Relaxed structures from a DFT study of C on O's site next to F on O's site in HfO2 (P21/c)

They can include metastable forms and reference structures, such as a clean host or a free molecule. Learned potentials proposed many of the starting structures, and made any amorphous part.

A periodic cell (CFHf48O94, charge +4, net moment 1 μB), relaxed in r2SCAN:
144
Lattice="-4.2421 10.3633 -5.2226 4.2421 10.3633 5.2226 11.0983 -5.1817 -5.2226" pbc="T T T"
Hf 7.645 7.693 -8.916
O 6.214 6.494 -7.88
O 6.628 3.935 -7.73
O 6.696 9.107 -7.711
C 8.978 6.046 -7.351
O 3.354 6.927 -7.01
O 8.434 1.906 -6.923
Hf 5.051 2.784 -6.752
Hf -0.026 8.006 -6.734
Hf 5.031 8.021 -6.73
O 9.155 4.857 -6.628
Hf 7.306 0.238 -6.294
Hf 2.187 5.393 -6.317
Hf 7.045 5.379 -6.261
Hf 2.202 10.603 -6.337
Hf 7.186 10.645 -6.312
O 9.056 -0.805 -6.082
F 8.922 9.325 -6.053
O 3.936 9.559 -6.059
O 3.937 4.327 -6.032
O -1.217 9.589 -5.94
O 5.72 11.738 -5.353
O 11.048 -3.87 -5.278
O 10.864 1.334 -5.347
O 5.725 1.36 -5.321
O 0.614 6.512 -5.325
O 10.893 6.54 -5.324
O 5.656 6.556 -5.292
O 0.605 11.673 -5.309
O 10.817 11.686 -5.329
O 6.224 3.87 -5.104
O 1.157 9.012 -5.137
O 6.233 9.054 -5.118
O 8.074 6.117 -4.579
O 8.066 11.207 -4.48
O 8.025 0.863 -4.396
O 2.909 6.006 -4.395
O 2.937 11.222 -4.421
Hf 9.729 -0.178 -4.161
Hf 4.606 4.949 -4.083
Hf 9.798 5.074 -4.116
Hf -0.316 10.088 -4.11
Hf 4.651 10.148 -4.117
Hf 9.806 10.196 -4.057
Hf 9.779 15.311 -4.138
Hf 6.86 2.392 -3.692
Hf 11.958 2.377 -3.724
Hf 1.794 7.536 -3.711
Hf 6.876 7.583 -3.686
Hf 12.012 7.577 -3.687
Hf 6.873 12.74 -3.713
Hf 1.837 12.755 -3.721
Hf 12.022 12.765 -3.703
O 8.595 3.527 -3.536
O -1.499 8.481 -3.539
O -2.186 11.077 -3.511
O 8.626 -1.732 -3.438
O 3.457 3.435 -3.385
O 3.506 8.614 -3.442
O 8.608 8.663 -3.435
O 3.522 13.832 -3.423
O 8.606 13.798 -3.448
O -1.673 13.764 -3.32
O 5.293 1.263 -2.709
O 10.381 1.268 -2.73
O 0.184 6.448 -2.701
O 5.309 6.431 -2.708
O 10.429 6.446 -2.724
O 0.301 11.63 -2.717
O 5.306 11.618 -2.729
O 10.441 11.615 -2.702
O 5.288 16.822 -2.715
O 5.797 -1.247 -2.506
O 0.676 3.932 -2.496
O 5.778 3.919 -2.494
O 10.916 3.946 -2.523
O 0.742 9.112 -2.524
O 5.803 9.097 -2.499
O 10.921 9.115 -2.493
O 0.701 14.285 -2.499
O 5.829 14.293 -2.51
O 12.716 1.664 -1.825
O 7.614 1.773 -1.819
O 2.509 6.889 -1.804
O 7.645 6.875 -1.849
O 12.74 6.924 -1.786
O 2.529 12.107 -1.779
O 7.62 12.055 -1.831
O 2.476 17.317 -1.752
O 2.45 1.713 -1.704
Hf 9.325 2.863 -1.556
Hf -0.837 7.929 -1.609
Hf -0.708 13.111 -1.569
Hf -0.882 2.809 -1.536
Hf 4.206 2.777 -1.501
Hf 4.241 7.961 -1.523
Hf 9.334 8.004 -1.516
Hf 4.251 13.174 -1.515
Hf 1.271 0.12 -1.198
Hf 1.346 5.394 -1.083
Hf 6.436 5.391 -1.09
Hf 11.574 5.399 -1.074
Hf 1.382 10.579 -1.084
Hf 6.429 10.567 -1.076
Hf 1.344 15.779 -1.067
O 3.027 4.277 -0.761
O 8.17 4.339 -0.825
O 13.313 4.324 -0.811
O 3.045 9.472 -0.817
O 8.15 9.479 -0.789
O 3.051 14.692 -0.808
O 4.85 6.483 -0.098
O 10.011 6.534 -0.109
O 4.858 11.681 -0.107
O 0.07 9.043 0.048
O 0.214 3.844 0.111
O 5.36 3.833 0.115
O 10.489 3.862 0.094
O 5.357 9 0.106
O 10.486 9.056 0.108
O 0.159 14.229 0.087
O 5.364 14.195 0.112
O 0.286 19.388 0.105
O 2.047 6.018 0.828
O 7.193 6.063 0.804
O 12.337 6.062 0.819
O 2.042 11.193 0.83
O 7.168 11.233 0.825
O 2.005 16.34 0.876
Hf 3.785 4.967 1.085
Hf 8.923 4.986 1.084
Hf 3.773 10.127 1.069
Hf 8.894 10.154 1.097
Hf 3.793 15.327 1.081
Hf 6.012 7.54 1.52
Hf 11.114 7.571 1.518
Hf 5.985 12.728 1.537
O 2.578 8.612 1.784
O 2.64 13.786 1.789
O 7.694 8.676 1.854
O 4.434 6.423 2.506
O 4.408 11.597 2.497
O 4.885 9.085 2.69
Hf 3.317 7.943 3.682

A periodic cell (CFHf48O94, charge +2, net moment 1 μB), relaxed in r2SCAN:
144
Lattice="-4.2421 10.3633 -5.2226 4.2421 10.3633 5.2226 11.0983 -5.1817 -5.2226" pbc="T T T"
Hf 7.695 7.608 -8.968
O 6.262 6.424 -7.948
O 6.62 3.869 -7.758
O 6.695 9.119 -7.711
O 8.476 1.724 -7.029
O 3.406 6.889 -7.03
Hf 5.047 2.781 -6.745
Hf -0.014 8.003 -6.741
Hf 5.106 7.985 -6.735
Hf 7.183 5.275 -6.35
Hf 7.31 0.214 -6.298
Hf 2.198 5.402 -6.315
Hf 2.196 10.581 -6.318
Hf 7.205 10.66 -6.332
C 8.455 7.034 -6.074
F 9.119 9.696 -6.143
O 9.034 -0.86 -6.029
O 3.921 4.308 -6.023
O 9.008 4.312 -6.048
O -1.201 9.506 -6.002
O 3.925 9.495 -6.042
O 5.713 11.73 -5.351
O 10.847 -3.842 -5.34
O 5.734 1.34 -5.331
O 10.859 1.326 -5.338
O 0.624 6.517 -5.34
O 5.737 6.502 -5.295
O 10.965 6.471 -5.333
O 0.623 11.694 -5.323
O 10.847 11.694 -5.326
O 6.218 3.856 -5.084
O 1.122 9.033 -5.112
O 6.227 9.075 -5.125
O 8.291 6.376 -4.779
O 8.044 11.223 -4.459
O 8.056 0.892 -4.41
O 2.927 6.052 -4.411
O 2.938 11.236 -4.423
O -2.207 11.236 -4.313
Hf 9.849 4.938 -4.175
Hf 9.756 15.309 -4.161
Hf 9.754 -0.202 -4.144
Hf 4.628 4.969 -4.108
Hf 4.63 10.149 -4.129
Hf -0.458 10.154 -4.127
Hf 9.792 10.204 -4.076
Hf 6.855 2.378 -3.687
Hf 12.009 2.361 -3.702
Hf 12.017 7.541 -3.697
Hf 1.752 7.56 -3.703
Hf 6.844 7.63 -3.711
Hf 6.859 12.739 -3.711
Hf 12.001 12.734 -3.708
Hf 1.789 12.757 -3.713
O 8.63 -1.739 -3.418
O 3.463 3.465 -3.393
O 8.533 3.589 -3.418
O -1.627 8.628 -3.429
O 3.482 8.638 -3.413
O 8.577 8.708 -3.443
O 3.495 13.835 -3.42
O 8.572 13.812 -3.43
O -1.669 13.751 -3.269
O 10.424 6.43 -2.759
O 5.3 1.253 -2.719
O 10.386 1.274 -2.726
O 0.189 6.444 -2.727
O 5.305 6.451 -2.717
O 0.193 11.641 -2.705
O 5.297 11.606 -2.729
O 10.408 11.606 -2.711
O 5.318 16.81 -2.726
O 5.807 -1.258 -2.5
O 0.679 3.93 -2.495
O 5.775 3.929 -2.487
O 10.907 3.924 -2.526
O 0.681 9.117 -2.503
O 5.811 9.084 -2.512
O 10.907 9.104 -2.499
O 0.73 14.331 -2.523
O 5.806 14.285 -2.502
O 7.684 6.801 -1.966
O 2.498 1.709 -1.784
O 7.619 1.735 -1.817
O 12.704 1.735 -1.799
O 2.504 6.892 -1.792
O 12.723 6.912 -1.805
O 2.509 12.093 -1.808
O 7.614 12.051 -1.83
O 2.511 17.268 -1.804
Hf 9.342 7.981 -1.552
Hf -0.895 2.806 -1.537
Hf 4.215 2.797 -1.509
Hf 9.308 2.86 -1.538
Hf -0.899 7.979 -1.537
Hf 4.227 7.96 -1.516
Hf -0.729 13.101 -1.484
Hf 4.236 13.174 -1.518
Hf 1.32 0.211 -1.072
Hf 1.329 5.396 -1.089
Hf 6.433 5.4 -1.095
Hf 11.55 5.4 -1.098
Hf 1.396 10.554 -1.098
Hf 6.435 10.564 -1.082
Hf 1.348 15.781 -1.092
O 8.136 4.31 -0.784
O 13.273 4.316 -0.823
O 8.142 9.442 -0.801
O 3.082 9.482 -0.806
O 3.045 14.67 -0.806
O 3.013 4.263 -0.744
O 4.85 6.486 -0.098
O 9.987 6.525 -0.131
O 4.874 11.686 -0.112
O 0.239 3.834 0.112
O 5.355 3.846 0.112
O 10.467 3.861 0.097
O 0.248 9.013 0.105
O 5.377 9.008 0.108
O 10.481 9.034 0.112
O 0.181 14.205 0.103
O 5.364 14.205 0.112
O 0.242 19.387 0.106
O 2.05 6.002 0.841
O 7.208 6.102 0.765
O 12.3 6.051 0.799
O 2.104 11.211 0.825
O 7.192 11.239 0.793
O 2.061 16.397 0.812
Hf 3.778 4.937 1.117
Hf 8.907 4.98 1.086
Hf 3.814 10.139 1.101
Hf 8.899 10.134 1.088
Hf 3.799 15.329 1.085
Hf 6.005 7.555 1.527
Hf 11.127 7.559 1.519
Hf 6.003 12.729 1.529
O 2.625 8.617 1.789
O 7.714 8.66 1.83
O 2.613 13.822 1.796
O 4.423 6.446 2.506
O 4.435 11.62 2.505
O 4.927 9.113 2.733
Hf 3.353 7.983 3.694

A periodic cell (CFHf48O94, charge -1), relaxed in r2SCAN:
144
Lattice="-4.2421 10.3633 -5.2226 4.2421 10.3633 5.2226 11.0983 -5.1817 -5.2226" pbc="T T T"
Hf 7.778 7.568 -8.926
O 6.164 6.577 -7.99
C 6.563 3.935 -7.787
O 6.676 9.149 -7.729
O 8.512 1.687 -7.026
O 3.366 6.914 -7.009
O 8.497 6.901 -7.042
Hf 5.108 7.988 -6.754
Hf 5.156 2.813 -6.692
Hf -0.014 7.983 -6.747
Hf 7.27 5.36 -6.372
Hf 7.322 0.208 -6.318
Hf 2.199 5.387 -6.304
Hf 2.185 10.577 -6.305
Hf 7.319 10.591 -6.32
O -1.158 9.522 -6.064
O 9.039 -0.888 -6.028
O 3.884 4.29 -6.023
O 9.044 4.32 -6.029
O 3.908 9.5 -6.037
O 9.021 9.497 -6.028
O 10.889 -3.844 -5.351
O 5.771 1.325 -5.307
O 10.857 1.336 -5.333
O 0.615 6.516 -5.334
O 5.718 6.505 -5.348
O 10.853 6.518 -5.327
O 0.626 11.708 -5.33
O 5.707 11.673 -5.338
O 10.817 11.717 -5.321
O 1.122 9.023 -5.108
O 6.231 9.019 -5.119
O 6.212 3.84 -5.049
O 8.064 0.866 -4.408
O 2.922 6.04 -4.408
O 8.046 6.04 -4.377
O -2.154 11.24 -4.438
O 2.917 11.21 -4.396
O 8.05 11.277 -4.428
Hf 9.881 15.397 -4.154
Hf 9.779 -0.215 -4.132
Hf 4.654 4.968 -4.135
Hf 9.756 4.969 -4.139
Hf -0.457 10.139 -4.134
Hf 4.63 10.108 -4.147
Hf 9.774 10.15 -4.123
Hf 6.877 2.364 -3.685
Hf 11.988 2.382 -3.702
Hf 1.745 7.545 -3.697
Hf 6.883 7.542 -3.712
Hf 11.984 7.544 -3.692
Hf 1.751 12.737 -3.691
Hf 6.744 12.663 -3.713
Hf 11.909 12.83 -3.655
F 8.391 13.908 -3.455
O 8.585 -1.707 -3.418
O 8.598 3.449 -3.417
O 3.482 3.466 -3.414
O -1.601 8.614 -3.447
O 3.48 8.611 -3.429
O 8.592 8.648 -3.415
O -1.617 13.84 -3.412
O 3.484 13.804 -3.433
O 5.299 1.253 -2.716
O 10.41 1.276 -2.723
O 0.195 6.43 -2.72
O 5.304 6.439 -2.726
O 10.419 6.433 -2.715
O 10.382 11.541 -2.686
O 0.184 11.614 -2.719
O 5.249 11.6 -2.736
O 5.3 16.793 -2.722
O 5.793 -1.256 -2.497
O 0.684 3.924 -2.495
O 5.791 3.927 -2.476
O 10.911 3.927 -2.491
O 0.691 9.104 -2.496
O 5.794 9.112 -2.51
O 10.927 9.069 -2.489
O 0.683 14.293 -2.484
O 5.776 14.274 -2.5
O 7.6 12.085 -1.878
O 2.511 1.74 -1.818
O 7.607 1.728 -1.783
O 12.736 1.717 -1.82
O 2.506 6.905 -1.798
O 7.604 6.923 -1.784
O 12.751 6.869 -1.795
O 2.486 12.096 -1.789
O 2.495 17.287 -1.796
Hf -0.879 2.808 -1.531
Hf 4.224 2.816 -1.516
Hf 9.331 2.812 -1.531
Hf -0.908 7.989 -1.53
Hf 4.232 7.989 -1.529
Hf 9.344 7.981 -1.52
Hf -0.898 13.171 -1.515
Hf 4.202 13.179 -1.511
Hf 1.353 0.209 -1.121
Hf 1.328 5.401 -1.086
Hf 6.438 5.401 -1.088
Hf 11.567 5.382 -1.064
Hf 1.317 10.574 -1.085
Hf 6.464 10.589 -1.103
Hf 1.318 15.784 -1.055
O 3.051 4.319 -0.801
O 8.159 4.327 -0.818
O 13.248 4.251 -0.752
O 3.053 9.501 -0.826
O 8.176 9.506 -0.815
O 3.04 14.688 -0.824
O 4.868 6.521 -0.112
O 9.981 6.501 -0.11
O 4.879 11.7 -0.127
O 0.303 19.408 -0.007
O 10.446 3.817 0.113
O 0.255 3.85 0.11
O 5.361 3.854 0.127
O 0.253 9.031 0.115
O 5.37 9.027 0.091
O 10.473 9.015 0.117
O 0.234 14.209 0.125
O 5.341 14.213 0.113
O 7.172 6.036 0.821
O 12.28 6.024 0.843
O 2.073 6.058 0.809
O 2.072 11.227 0.805
O 7.195 11.244 0.792
O 2.043 16.375 0.817
Hf 3.797 4.976 1.098
Hf 8.893 4.964 1.09
Hf 3.798 10.15 1.068
Hf 8.911 10.143 1.088
Hf 3.753 15.345 1.089
Hf 11.128 7.544 1.531
Hf 6.006 7.562 1.518
Hf 6.008 12.75 1.514
O 7.734 8.63 1.785
O 2.609 8.658 1.801
O 2.617 13.798 1.801
O 4.434 6.446 2.502
O 4.444 11.619 2.483
O 4.939 9.115 2.671
Hf 3.364 7.998 3.689
